Relaxed structures from a DFT study of the coincidence interface of W(001) with TiN(001)

They can include metastable forms and reference structures, such as a clean host or a free molecule. Learned potentials proposed many of the starting structures, and made any amorphous part.

A slab (N36Ti36W39), relaxed in r2SCAN with the first 18 atoms held:
111
Lattice="6.3378 6.3378 0 -6.3378 6.3378 0 0 0 28.084" pbc="T T F"
Ti -0.002 2.109 22.084
Ti -2.114 4.222 22.084
N -0.002 4.222 22.084
Ti 2.111 4.222 22.084
Ti -4.227 6.334 22.084
N -2.114 6.334 22.084
Ti -0.002 6.334 22.084
N 2.111 6.334 22.084
Ti 4.224 6.334 22.084
N -4.227 8.447 22.084
Ti -2.114 8.447 22.084
N -0.002 8.447 22.084
Ti 2.111 8.447 22.084
N 4.224 8.447 22.084
N -2.114 10.559 22.084
Ti -0.002 10.559 22.084
N 2.111 10.559 22.084
N -0.002 12.672 22.084
W -0.037 0.827 7.464
W -3.21 4.009 7.46
W 3.172 4.032 7.467
W -0.385 4.409 7.462
W 0 7.214 7.462
W -3.569 7.567 7.474
W 2.764 7.57 7.47
W -0.414 10.73 7.474
W -1.765 2.605 8.926
W 1.353 2.649 8.939
W -1.826 5.829 8.92
W -4.947 5.775 8.965
W 1.4 5.777 8.952
W 4.515 5.82 8.983
W -1.779 8.943 8.979
W 1.346 8.992 8.974
W -0.196 1.029 10.535
W -3.365 4.204 10.526
W -0.199 4.222 10.522
W 2.97 4.201 10.537
W -0.194 7.368 10.53
W -0.232 10.561 10.536
W -3.399 7.388 10.557
W 2.936 7.399 10.553
W 1.355 2.642 12.138
W -1.765 2.651 12.065
W -1.768 5.777 12.067
W -4.978 5.772 12.16
W 1.363 5.785 12.158
W 4.527 5.817 12.174
W -1.812 8.945 12.175
W 1.355 8.993 12.172
W -0.272 1.267 13.65
W -3.02 4.209 13.644
W 2.842 4.197 13.633
W -0.271 7.168 13.644
W -0.231 10.56 13.628
W -3.44 7.225 13.665
W 2.912 7.533 13.662
N -2.175 4.223 15.637
Ti -0.029 4.223 15.62
N -0.038 2.064 15.661
N 2.15 4.219 15.681
N -0.038 6.381 15.662
Ti -2.099 2.139 15.781
Ti 2.04 2.169 15.775
Ti -2.096 6.31 15.781
Ti 2.04 6.272 15.776
N -4.186 6.399 15.79
N 2.15 8.384 15.786
N -0.01 10.562 15.773
N 4.229 6.312 15.921
N -2.098 8.476 15.931
Ti 0.037 8.51 15.873
Ti -2.063 10.564 15.906
Ti 2.042 10.57 15.874
Ti 0.04 12.613 15.873
Ti -0.01 2.114 17.836
Ti -2.12 4.222 17.819
N -0.012 4.222 17.771
Ti -0.01 6.332 17.84
N 0.002 0.008 17.917
N -2.108 2.122 17.885
N 2.098 2.12 17.893
N -4.218 4.224 17.902
Ti 2.098 4.221 17.865
N 4.216 4.224 17.937
N -2.108 6.324 17.887
N 2.097 6.326 17.892
Ti -4.192 6.374 17.905
Ti 4.195 6.373 17.901
Ti -2.141 8.414 17.902
N 0.003 8.439 17.917
Ti 2.145 8.412 17.902
Ti 0.001 10.562 17.931
Ti 0.004 0.007 20.012
Ti -2.112 2.114 20.015
N -0.005 2.115 20.031
Ti 2.101 2.116 20.017
Ti -4.218 4.223 20.001
N -2.111 4.222 20.031
Ti -0.006 4.223 19.994
N 2.104 4.222 20.036
Ti 4.215 4.223 20.018
Ti -2.111 6.33 20.016
N -0.005 6.329 20.031
Ti 2.101 6.329 20.015
Ti 0.005 8.437 20.013
N 2.114 8.446 20.05
N -4.224 6.337 20.05
N 4.223 6.336 20.068
N -2.115 8.446 20.069
N -0.001 10.56 20.065

A slab (N36Ti36W40), relaxed in r2SCAN with the first 18 atoms held:
112
Lattice="6.3378 6.3378 0 -6.3378 6.3378 0 0 0 28.084" pbc="T T F"
Ti -0.004 2.107 22.084
N 2.108 2.107 22.084
Ti -2.117 4.22 22.084
N -0.004 4.22 22.084
Ti 2.108 4.22 22.084
N 4.221 4.22 22.084
Ti -4.23 6.332 22.084
N -2.117 6.332 22.084
Ti -0.004 6.332 22.084
N 2.108 6.332 22.084
Ti 4.221 6.332 22.084
N 6.333 6.332 22.084
Ti -2.117 8.445 22.084
N -0.004 8.445 22.084
Ti 2.108 8.445 22.084
N 4.221 8.445 22.084
Ti -0.004 10.558 22.084
N 2.108 10.558 22.084
W 0.112 0.944 7.305
W -3.02 4.075 7.289
W 3.272 4.103 7.305
W -0.243 4.458 7.313
W 0.141 7.235 7.289
W -3.422 7.638 7.305
W 2.929 7.624 7.287
W -0.273 10.826 7.272
W -4.775 5.847 8.733
W -1.632 8.991 8.733
W -1.614 2.667 8.784
W 1.502 2.714 8.808
W 1.548 5.829 8.784
W -1.665 5.88 8.792
W 4.657 5.896 8.78
W 1.505 9.048 8.756
W -0.074 10.627 10.286
W -0.079 1.117 10.371
W -3.193 4.234 10.353
W -0.066 4.281 10.433
W 3.099 4.294 10.371
W -0.018 7.409 10.353
W -3.241 7.456 10.419
W 3.094 7.459 10.371
W -4.914 5.758 11.753
W -1.543 9.13 11.753
W -1.611 2.714 11.964
W 1.502 5.826 11.964
W 4.672 5.881 11.998
W 1.523 9.03 11.959
W 1.555 2.661 12.098
W -1.669 5.885 12.055
W -3.01 4.207 13.525
W 0.009 7.225 13.525
W 3.026 7.527 13.501
W -0.061 10.614 13.535
W -0.13 1.272 13.554
W 2.943 4.346 13.554
Ti -0.105 4.321 14.034
W -4.131 6.501 14.011
W -2.285 8.346 14.011
N -0.054 2.046 15.622
N -2.155 4.201 15.565
N 2.17 4.27 15.622
N 0.014 6.37 15.565
Ti -2.079 2.162 15.743
Ti 2.053 6.295 15.743
Ti 1.945 2.271 15.771
Ti -2.002 6.218 15.769
N 2.152 8.401 15.774
N -0.003 10.556 15.759
N 4.232 6.321 15.899
Ti 0.053 8.522 15.872
Ti 2.031 10.5 15.872
Ti -2.033 10.612 15.901
Ti -0.059 12.586 15.901
N -4.248 6.334 15.95
N -2.119 8.463 15.95
Ti -0.014 2.161 17.837
Ti -2.065 4.217 17.823
Ti 2.055 4.229 17.837
Ti -0.001 6.28 17.823
N -0.012 0.012 17.931
N -2.112 2.117 17.868
N 2.086 2.129 17.881
N -4.205 4.21 17.911
N -0.007 4.223 17.922
N 4.203 4.227 17.931
Ti -4.212 6.347 17.91
N -2.099 6.314 17.875
N 2.098 6.327 17.868
Ti 4.188 6.365 17.918
Ti -2.132 8.428 17.91
N 0.005 8.42 17.911
Ti 2.141 8.412 17.911
Ti 0.002 10.551 17.938
Ti -0.003 0.002 20.011
Ti -2.114 2.114 20.001
N -0.006 2.113 20.035
Ti 2.1 2.115 20.005
N -2.113 4.221 20.03
Ti -0.007 4.222 20.028
N 2.103 4.222 20.035
Ti 4.213 4.219 20.011
Ti -2.111 6.327 20.004
N -0.006 6.328 20.03
Ti 2.101 6.33 20.001
Ti 0 8.436 20.003
Ti 2.118 10.553 20.003
N -4.227 6.334 20.059
N 4.217 6.336 20.069
N -2.119 8.442 20.059
N 2.112 8.442 20.056
N -0.003 10.556 20.068

A slab (N36Ti36W41), relaxed in r2SCAN with the first 18 atoms held:
113
Lattice="6.3378 6.3378 0 -6.3378 6.3378 0 0 0 28.084" pbc="T T F"
N -0.001 0 22.084
N -2.114 2.113 22.084
Ti -0.001 2.113 22.084
N 2.111 2.113 22.084
N -4.226 4.225 22.084
Ti -2.114 4.225 22.084
N -0.001 4.225 22.084
Ti 2.111 4.225 22.084
N 4.224 4.225 22.084
Ti -4.226 6.338 22.084
N -2.114 6.338 22.084
Ti -0.001 6.338 22.084
N 2.111 6.338 22.084
Ti 4.224 6.338 22.084
Ti -2.114 8.45 22.084
N -0.001 8.45 22.084
Ti 2.111 8.45 22.084
Ti -0.001 10.563 22.084
W 0.494 2.346 7.05
W -2.263 2.706 7.016
W -2.676 5.492 7.039
W -5.451 5.911 7.006
W 3.623 5.483 7.073
W 0.861 5.826 7.08
W 0.457 8.645 7.052
W -2.358 9.053 7.07
W -0.877 4.121 8.528
W 5.4 7.232 8.513
W -4.05 7.311 8.51
W 2.267 7.27 8.536
W -0.91 10.444 8.521
W 2.219 10.382 8.46
W 2.218 4.072 8.611
W -0.944 7.239 8.55
W -2.502 2.543 10.029
W -5.621 5.667 9.981
W -2.497 5.667 10.111
W 0.671 5.688 10.144
W 0.644 8.818 10.121
W -2.502 8.864 10.121
W 0.602 2.443 10.22
W 3.862 5.714 10.213
W -0.868 4.178 11.631
W 2.17 7.204 11.629
W -3.987 7.332 11.609
W -0.996 10.347 11.608
W 2.275 10.383 11.747
W 2.238 4.103 11.854
W -0.945 7.287 11.863
W -0.05 0.057 12.418
W -1.912 1.92 12.605
W 0.565 5.768 13.421
W -2.494 8.836 13.407
W 0.504 2.517 13.526
W 3.822 5.839 13.515
W -2.305 4.445 13.765
W 1.901 8.628 13.771
W -4.186 6.26 13.92
W 0.092 10.522 13.917
Ti -2.101 2.103 15.567
N 0.038 2.165 15.663
N 0.03 6.309 15.685
N 4.173 6.3 15.662
Ti 6.266 6.408 15.7
N -2.137 8.476 15.68
Ti 2.146 2.172 15.841
Ti -4.21 4.211 15.841
N -2.094 4.224 15.822
Ti 0.04 4.244 15.801
Ti 4.167 4.193 15.837
Ti 2.095 6.294 15.803
Ti -2.052 6.398 15.774
Ti -0.059 8.393 15.772
N 2.116 8.43 15.826
N -4.233 6.377 15.916
N -0.039 10.572 15.913
N 2.113 4.225 15.955
N -2.109 2.109 17.829
N -0.015 0.015 17.862
Ti -0.017 2.116 17.866
N 2.106 2.118 17.909
N -4.227 4.226 17.916
Ti -2.114 4.215 17.878
N -0.006 4.227 17.891
N 4.22 4.232 17.908
Ti -4.236 6.346 17.899
N -2.107 6.336 17.882
Ti 0.004 6.334 17.911
N 2.111 6.343 17.891
Ti 4.222 6.354 17.867
Ti -2.108 8.446 17.898
N 0.002 8.445 17.882
Ti 2.124 8.451 17.877
Ti -0.009 10.573 17.897
Ti 2.106 4.232 17.973
Ti -0.007 0.006 20.012
Ti -2.111 2.11 20.02
N -0.006 2.113 20.035
Ti 2.105 2.111 20.018
Ti -4.226 4.226 20.024
N -2.114 4.223 20.041
Ti -0.006 4.222 20.014
Ti 4.227 4.232 20.018
Ti -2.113 6.336 20.007
N 0 6.338 20.048
Ti 2.115 6.343 20.013
N 4.225 6.343 20.036
Ti 0.002 8.45 20.008
N 2.114 8.451 20.041
N 2.11 4.227 20.08
N -4.228 6.338 20.053
N -2.113 8.45 20.05
N -0.001 10.565 20.053

A slab (N36Ti36W42), relaxed in r2SCAN with the first 18 atoms held:
114
Lattice="6.3378 6.3378 0 -6.3378 6.3378 0 0 0 28.084" pbc="T T F"
Ti -0.004 2.111 22.084
N 2.109 2.111 22.084
Ti -2.116 4.224 22.084
N -0.004 4.224 22.084
Ti 2.109 4.224 22.084
N 4.222 4.224 22.084
Ti -4.229 6.336 22.084
N -2.116 6.336 22.084
Ti -0.004 6.336 22.084
N 2.109 6.336 22.084
Ti 4.222 6.336 22.084
N 6.334 6.336 22.084
Ti -2.116 8.449 22.084
N -0.004 8.449 22.084
Ti 2.109 8.449 22.084
N 4.222 8.449 22.084
Ti -0.004 10.562 22.084
N 2.109 10.562 22.084
W 2.833 2.835 6.839
W 2.405 5.616 6.823
W -0.724 8.745 6.823
W -0.682 2.529 6.925
W -3.811 5.658 6.925
W -0.354 5.986 6.884
W 6.053 6.055 6.851
W 2.89 9.23 6.919
W 1.016 4.215 8.35
W 4.279 4.281 8.251
W -2.125 7.356 8.35
W 1.104 7.445 8.327
W 4.227 7.41 8.345
W 1.07 10.567 8.345
W 1.105 1.108 8.366
W -2.075 4.266 8.5
W 2.717 2.719 9.84
W 2.673 5.785 9.827
W 5.819 5.821 9.845
W -0.555 9.013 9.827
W -0.482 2.611 10.041
W -3.729 5.858 10.041
W -0.437 5.904 10.026
W 2.632 8.972 10.027
W 0.976 4.248 11.43
W -2.092 7.316 11.43
W 4.239 7.479 11.425
W 1.139 10.579 11.425
W 4.23 4.232 11.622
W -2.106 4.235 11.726
W 0.141 0.143 12.44
W 2.022 2.024 12.416
W 1.998 6.462 12.421
W 0.122 8.338 12.421
W -0.475 2.6 13.432
W -3.74 5.865 13.432
W -0.478 5.862 13.434
W 2.602 8.942 13.419
W 2.169 4.235 13.879
W 4.228 6.278 13.876
W -2.105 8.509 13.879
W -0.062 10.568 13.876
Ti 0.042 0.045 15.681
Ti 2.062 2.064 15.67
N -0.041 2.153 15.679
N -4.187 6.299 15.679
N -0.042 6.298 15.681
Ti 2.063 6.385 15.678
Ti 0.045 8.403 15.678
N 2.151 8.491 15.676
Ti -2.115 2.161 15.797
Ti -4.179 4.225 15.797
Ti -0.051 4.226 15.8
Ti -2.114 6.29 15.8
N 2.085 4.224 15.894
Ti 4.223 4.226 15.861
N 4.223 6.365 15.891
N -2.116 8.425 15.894
N 0.025 10.563 15.891
N -2.115 4.225 15.966
N 0.005 0.007 17.864
Ti 0.001 2.109 17.899
N 2.101 2.104 17.862
N -0.004 4.224 17.897
Ti 2.106 4.224 17.875
N 4.223 4.225 17.932
Ti -4.231 6.341 17.899
N -2.116 6.336 17.897
Ti 0.001 6.341 17.899
N 2.102 6.345 17.864
Ti 4.222 6.342 17.874
Ti -2.116 8.446 17.875
N 0.005 8.442 17.864
Ti 2.107 8.447 17.901
N 4.222 8.451 17.896
Ti 0.002 10.562 17.874
N 2.111 10.562 17.896
Ti -2.116 4.224 17.968
Ti 0 0.002 20.015
N -0.002 2.11 20.043
Ti 2.106 2.108 20.016
Ti -0.001 4.224 20.017
Ti 4.222 4.224 20.017
N -4.23 6.338 20.043
Ti -2.116 6.339 20.017
N -0.002 6.338 20.043
Ti 2.106 6.34 20.015
Ti 0 8.446 20.015
N 2.108 8.448 20.044
Ti 4.223 8.447 20.016
Ti 2.107 10.563 20.016
N -2.116 4.224 20.08
N 2.108 4.224 20.05
N 4.222 6.338 20.05
N -2.116 8.448 20.05
N -0.002 10.562 20.05

A slab (N36Ti36W42), relaxed in r2SCAN with the first 18 atoms held:
114
Lattice="6.3378 6.3378 0 -6.3378 6.3378 0 0 0 28.084" pbc="T T F"
N -2.111 2.112 22.084
Ti 0.002 2.112 22.084
N -4.224 4.225 22.084
Ti -2.111 4.225 22.084
N 0.002 4.225 22.084
Ti 2.114 4.225 22.084
N -6.336 6.337 22.084
Ti -4.224 6.337 22.084
N -2.111 6.337 22.084
Ti 0.002 6.337 22.084
N 2.114 6.337 22.084
Ti 4.227 6.337 22.084
N -4.224 8.45 22.084
Ti -2.111 8.45 22.084
N 0.002 8.45 22.084
Ti 2.114 8.45 22.084
N -2.111 10.563 22.084
Ti 0.002 10.563 22.084
W -4.036 8.638 6.843
W -0.186 12.488 6.843
W -0.517 2.631 6.87
W -0.875 5.461 6.893
W -3.705 5.818 6.87
W 2.636 5.816 6.86
W -0.52 8.972 6.86
W 2.991 9.327 6.893
W -2.111 10.563 8.147
W 1.058 7.394 8.18
W 1.059 4.247 8.291
W -2.089 7.395 8.291
W 4.205 7.392 8.291
W 1.056 10.541 8.291
W -2.111 4.225 8.646
W -5.28 7.394 8.573
W 2.657 5.794 9.835
W -0.542 8.993 9.835
W -3.613 9.061 9.843
W -0.61 12.064 9.843
W -0.427 5.909 10.015
W 2.542 8.878 10.015
W -0.506 2.619 10.096
W -3.716 5.83 10.096
W 0.981 4.258 11.417
W -2.078 7.317 11.417
W 4.194 7.47 11.417
W 1.135 10.529 11.417
W -2.111 10.563 11.591
W -2.111 4.225 11.784
W -6.223 6.45 12.389
W 2 6.451 12.442
W -4.336 8.337 12.389
W 0.115 8.336 12.442
W -0.476 2.589 13.43
W -3.747 5.86 13.43
W -0.472 5.864 13.457
W 2.588 8.924 13.457
W 2.166 4.213 13.878
W 4.238 6.285 13.878
W -2.122 8.502 13.878
W -0.051 10.574 13.878
N -0.037 2.15 15.68
N -4.186 6.299 15.68
N -0.038 6.298 15.682
Ti -6.287 6.386 15.679
Ti 2.069 6.383 15.671
Ti -4.273 8.401 15.679
Ti 0.047 8.404 15.671
N 2.154 8.489 15.682
Ti -2.107 2.161 15.803
Ti -4.175 4.228 15.803
Ti -0.047 4.221 15.803
Ti -2.115 6.288 15.803
N 2.087 4.225 15.893
N 4.227 6.364 15.893
N -2.111 8.423 15.893
Ti -2.111 10.563 15.857
N 0.028 10.563 15.893
N -2.111 4.225 15.968
N -2.111 2.113 17.899
Ti 0.006 2.108 17.903
N -4.223 4.225 17.899
N 0.001 4.225 17.899
Ti 2.111 4.226 17.875
N -6.329 6.345 17.865
Ti -4.228 6.342 17.903
N -2.111 6.337 17.899
Ti 0.006 6.342 17.899
N 2.106 6.346 17.863
Ti 4.226 6.341 17.875
N -4.231 8.442 17.865
Ti -2.11 8.446 17.875
N 0.01 8.442 17.863
Ti 2.11 8.445 17.899
N -2.111 10.563 17.931
Ti 0.005 10.562 17.875
Ti -2.111 4.225 17.971
N 0.003 2.111 20.044
Ti 0.004 4.225 20.016
N 2.113 4.225 20.05
Ti -6.335 6.339 20.015
N -4.225 6.339 20.044
Ti -2.111 6.34 20.016
N 0.003 6.339 20.043
Ti 2.112 6.34 20.017
N 4.227 6.338 20.05
Ti -4.225 8.448 20.015
N -2.111 8.449 20.05
Ti 0.004 8.448 20.017
N 2.113 8.449 20.043
Ti 4.227 8.448 20.016
Ti -2.111 10.563 20.018
N 0.002 10.562 20.05
Ti 2.112 10.562 20.016
N -2.111 4.225 20.08

A slab (N36Ti36W43), relaxed in r2SCAN with the first 18 atoms held:
115
Lattice="6.3378 6.3378 0 -6.3378 6.3378 0 0 0 28.084" pbc="T T F"
Ti -0.005 2.108 22.084
N 2.108 2.108 22.084
Ti -2.117 4.221 22.084
N -0.005 4.221 22.084
Ti 2.108 4.221 22.084
N 4.22 4.221 22.084
Ti -4.23 6.333 22.084
N -2.117 6.333 22.084
Ti -0.005 6.333 22.084
N 2.108 6.333 22.084
Ti 4.22 6.333 22.084
N 6.333 6.333 22.084
Ti -2.117 8.446 22.084
N -0.005 8.446 22.084
Ti 2.108 8.446 22.084
N 4.22 8.446 22.084
Ti -0.005 10.559 22.084
N 2.108 10.559 22.084
W -0.67 3.556 6.732
W 2.773 6.999 6.732
W 5.668 6.999 6.732
W 2.773 9.893 6.732
W 2.85 3.478 7.067
W -3.488 7.076 7.067
W -0.747 7.076 7.067
W -0.747 9.816 7.067
W 1.051 5.277 7.863
W 1.051 11.615 7.863
W 4.22 8.446 8.248
W 1.022 2.108 8.299
W -2.117 5.248 8.299
W 4.22 5.306 8.299
W 1.081 8.446 8.299
W -2.117 8.446 8.915
W -0.583 3.643 9.744
W 2.686 6.912 9.744
W 5.755 6.912 9.744
W 2.686 9.981 9.744
W 2.168 4.161 10.115
W -4.17 6.394 10.115
W -0.065 6.394 10.115
W -0.065 10.498 10.115
W 1.239 2.108 11.341
W 4.22 5.09 11.341
W -2.117 5.465 11.341
W 0.864 8.446 11.341
W -2.117 8.446 11.47
W 4.22 8.446 11.604
W 0.059 4.285 12.304
W 2.044 6.269 12.304
W 2.044 10.623 12.304
W 0.059 12.607 12.304
W 2.403 3.926 13.612
W -3.935 6.629 13.612
W -0.3 6.629 13.612
W -0.3 10.264 13.612
W -0.047 2.108 13.834
W -2.117 4.179 13.834
W 4.22 6.376 13.834
W 2.15 8.446 13.834
W -2.117 8.446 13.94
Ti 0.011 4.237 15.641
Ti 2.092 6.318 15.641
Ti 2.092 10.574 15.641
Ti 0.011 12.655 15.641
N 2.116 4.212 15.722
N -4.222 6.342 15.722
N -0.013 6.342 15.722
N -0.013 10.55 15.722
Ti 2.075 2.108 15.826
Ti 4.22 4.253 15.826
Ti -2.117 6.301 15.826
Ti 0.028 8.446 15.826
Ti 4.22 8.446 15.824
N -0.001 2.108 15.889
N -2.117 4.225 15.889
N 4.22 6.329 15.889
N 2.103 8.446 15.889
N -2.117 8.446 15.951
Ti -0.005 2.108 17.897
N 2.103 2.108 17.907
Ti -2.117 4.221 17.897
N 0 4.226 17.867
Ti 2.096 4.233 17.89
N 4.22 4.226 17.907
Ti -4.242 6.321 17.89
N -2.117 6.329 17.907
Ti 0.007 6.321 17.89
N 2.103 6.329 17.867
Ti 4.22 6.333 17.897
N 0 8.446 17.907
Ti 2.108 8.446 17.897
N 4.22 8.446 17.921
Ti 0.007 10.571 17.89
N 2.103 10.563 17.867
N 0 12.666 17.867
Ti -2.117 8.446 17.952
Ti 2.102 2.108 20.011
Ti -0.005 4.221 20.024
N 2.106 4.223 20.042
Ti 4.22 4.227 20.011
N -4.232 6.332 20.042
Ti -2.117 6.328 20.011
N -0.003 6.332 20.042
Ti 2.108 6.333 20.024
Ti 6.333 6.333 20.024
Ti 0.001 8.446 20.011
Ti 4.22 8.446 20.021
N -0.003 10.561 20.042
Ti 2.108 10.559 20.024
N -0.005 2.108 20.051
N -2.117 4.22 20.051
N 4.22 6.334 20.051
N -2.117 8.446 20.073
N 2.108 8.446 20.051

A slab (N36Ti36W37), relaxed in r2SCAN with the first 18 atoms held:
109
Lattice="6.3378 6.3378 0 -6.3378 6.3378 0 0 0 28.084" pbc="T T F"
N -0.002 0.004 22.084
N -2.114 2.116 22.084
Ti -0.002 2.116 22.084
N 2.111 2.116 22.084
N -4.227 4.229 22.084
Ti -2.114 4.229 22.084
N -0.002 4.229 22.084
Ti 2.111 4.229 22.084
N 4.224 4.229 22.084
Ti -4.227 6.341 22.084
N -2.114 6.341 22.084
Ti -0.002 6.341 22.084
N 2.111 6.341 22.084
Ti 4.224 6.341 22.084
Ti -2.114 8.454 22.084
N -0.002 8.454 22.084
Ti 2.111 8.454 22.084
Ti -0.002 10.567 22.084
W 3.019 4.055 7.634
W 2.615 6.845 7.641
W -3.718 6.85 7.641
W -0.175 7.249 7.634
W -0.561 10.007 7.619
W -0.162 0.856 7.653
W -0.526 3.704 7.658
W -3.374 4.068 7.653
W -1.971 2.259 9.073
W 1.24 2.313 9.108
W -5.132 5.436 9.144
W 1.197 5.427 9.126
W -1.918 5.471 9.108
W 4.422 5.485 9.124
W -1.973 8.596 9.121
W 1.255 8.653 9.124
W -0.355 0.717 10.745
W -3.513 3.876 10.745
W 2.815 3.884 10.699
W -3.55 7.019 10.706
W -0.346 7.046 10.699
W 2.805 7.035 10.724
W -0.371 10.197 10.671
W -0.371 3.86 10.752
W -1.986 2.244 12.207
W 1.244 2.284 12.265
W 1.211 5.441 12.334
W -1.947 5.474 12.265
W 4.42 5.475 12.31
W -1.948 8.62 12.256
W 1.244 8.651 12.31
W -5.132 5.436 12.36
W 2.73 3.861 13.742
W -0.37 6.961 13.742
W -0.368 10.2 13.719
W -3.564 7.004 13.752
W 2.958 7.188 13.786
Ti -0.016 0.047 15.616
Ti -4.184 4.214 15.616
Ti -0.032 4.198 15.743
N -4.182 6.386 15.701
N -0.022 2.118 15.803
Ti -2.052 2.179 15.82
N -2.113 4.209 15.803
N 2.133 4.189 15.777
N -0.041 6.363 15.777
N 4.165 6.407 15.759
N 2.177 8.395 15.759
N -0.004 10.565 15.755
Ti 2.02 2.154 15.87
Ti 4.25 4.313 15.877
Ti 1.987 6.217 15.909
Ti -2.076 6.25 15.87
N -2.114 8.454 15.926
Ti 0.082 8.481 15.877
N 0.001 0.006 17.805
N -4.225 4.231 17.805
N -0.008 4.223 17.847
Ti -4.234 6.334 17.826
Ti 0.015 10.584 17.847
N -2.111 2.119 17.885
Ti -0.012 2.103 17.942
N 2.104 2.105 17.923
Ti -2.127 4.219 17.942
Ti 2.114 4.207 17.902
N 4.228 4.24 17.923
N -2.125 6.334 17.923
Ti -0.023 6.344 17.902
N 2.108 6.338 17.929
Ti 4.225 6.368 17.894
Ti -2.116 8.453 17.875
N 0.01 8.458 17.923
Ti 2.137 8.455 17.894
Ti -2.115 2.116 19.995
Ti 2.106 2.109 20.008
Ti -4.235 4.233 20.011
Ti -0.005 4.225 20.008
Ti 4.233 4.234 20.014
Ti -6.335 6.334 20.011
N -4.23 6.338 20.038
Ti -2.121 6.337 20.008
Ti 2.112 6.343 20.006
Ti 0.004 8.464 20.014
N 0.002 10.57 20.033
N -0.003 2.111 20.066
N -2.119 4.227 20.066
N 2.11 4.227 20.059
N -0.004 6.341 20.059
N 4.227 6.344 20.055
N -2.114 8.454 20.074
N 2.113 8.457 20.055

A slab (N36Ti36W38), relaxed in r2SCAN with the first 18 atoms held:
110
Lattice="6.3378 6.3378 0 -6.3378 6.3378 0 0 0 28.084" pbc="T T F"
N -0.001 0.004 22.084
N -2.114 2.117 22.084
Ti -0.001 2.117 22.084
N 2.111 2.117 22.084
N -4.227 4.229 22.084
Ti -2.114 4.229 22.084
N -0.001 4.229 22.084
Ti 2.111 4.229 22.084
N 4.224 4.229 22.084
Ti -4.227 6.342 22.084
N -2.114 6.342 22.084
Ti -0.001 6.342 22.084
N 2.111 6.342 22.084
Ti 4.224 6.342 22.084
Ti -2.114 8.454 22.084
N -0.001 8.454 22.084
Ti 2.111 8.454 22.084
Ti -0.001 10.567 22.084
W -0.182 1.372 7.545
W 0.18 11.311 7.545
W -3.373 4.576 7.556
W 2.993 4.554 7.559
W 0.195 4.913 7.561
W -0.197 7.771 7.561
W -2.996 8.13 7.559
W 3.37 8.108 7.556
W -1.563 3.196 9.037
W -1.609 6.313 9
W 1.606 6.37 9
W 1.56 9.488 9.037
W 1.561 3.151 9.058
W 4.724 6.316 9.054
W -4.726 6.367 9.054
W -1.564 9.532 9.058
W -0.016 1.573 10.6
W -3.17 4.747 10.635
W 3.136 4.746 10.637
W 0.002 4.763 10.639
W -3.139 7.937 10.637
W -0.004 7.921 10.639
W 3.168 7.936 10.635
W 0.013 11.111 10.6
W -1.566 6.336 12.148
W 1.563 6.348 12.148
W -1.564 3.173 12.24
W -4.733 6.342 12.222
W 4.73 6.342 12.222
W 1.562 9.511 12.24
W 1.555 3.163 12.26
W -1.557 9.521 12.26
W -0.018 1.608 13.672
W -2.974 4.798 13.718
W 2.965 4.794 13.712
W -2.968 7.89 13.712
W 2.971 7.886 13.718
W 0.016 11.075 13.672
Ti -0.001 4.28 15.644
Ti -0.001 8.404 15.644
N -0.003 2.106 15.748
N -2.163 4.293 15.708
N 2.159 4.292 15.708
N -2.162 8.392 15.708
N 2.16 8.391 15.708
N 0 10.578 15.748
Ti -2.035 2.212 15.833
Ti 2.032 2.208 15.83
Ti -2.042 6.342 15.829
N -0.001 6.342 15.806
Ti 2.039 6.341 15.829
Ti -2.035 10.476 15.83
Ti 2.032 10.472 15.833
Ti -0.001 0.004 15.921
N -4.245 6.343 15.918
N 4.242 6.34 15.918
N -0.001 4.238 17.811
N -0.001 8.445 17.811
N -0.001 0.004 17.941
N -2.117 2.128 17.907
Ti -0.002 2.136 17.89
N 2.113 2.129 17.904
Ti -2.119 4.25 17.856
Ti 2.117 4.249 17.855
Ti -4.197 6.341 17.891
N -2.105 6.342 17.904
Ti -0.001 6.342 17.926
N 2.103 6.342 17.904
Ti 4.194 6.342 17.891
Ti -2.119 8.435 17.855
Ti 2.117 8.434 17.856
Ti 0 10.547 17.89
N -2.116 10.555 17.904
N 2.114 10.555 17.907
Ti -0.001 0.004 20.016
Ti -2.115 2.122 20.012
N -0.001 2.121 20.046
Ti 2.112 2.123 20.011
N -2.112 4.231 20.041
Ti -0.001 4.231 20.01
N 2.11 4.231 20.041
Ti 4.223 4.223 20.011
Ti -2.113 6.342 20.009
Ti 2.111 6.341 20.009
N -2.113 8.453 20.041
Ti -0.002 8.452 20.01
N 2.11 8.452 20.041
N -0.002 10.562 20.046
Ti 2.112 10.561 20.012
N -4.226 6.342 20.068
N -0.001 6.342 20.056
N 4.223 6.342 20.068
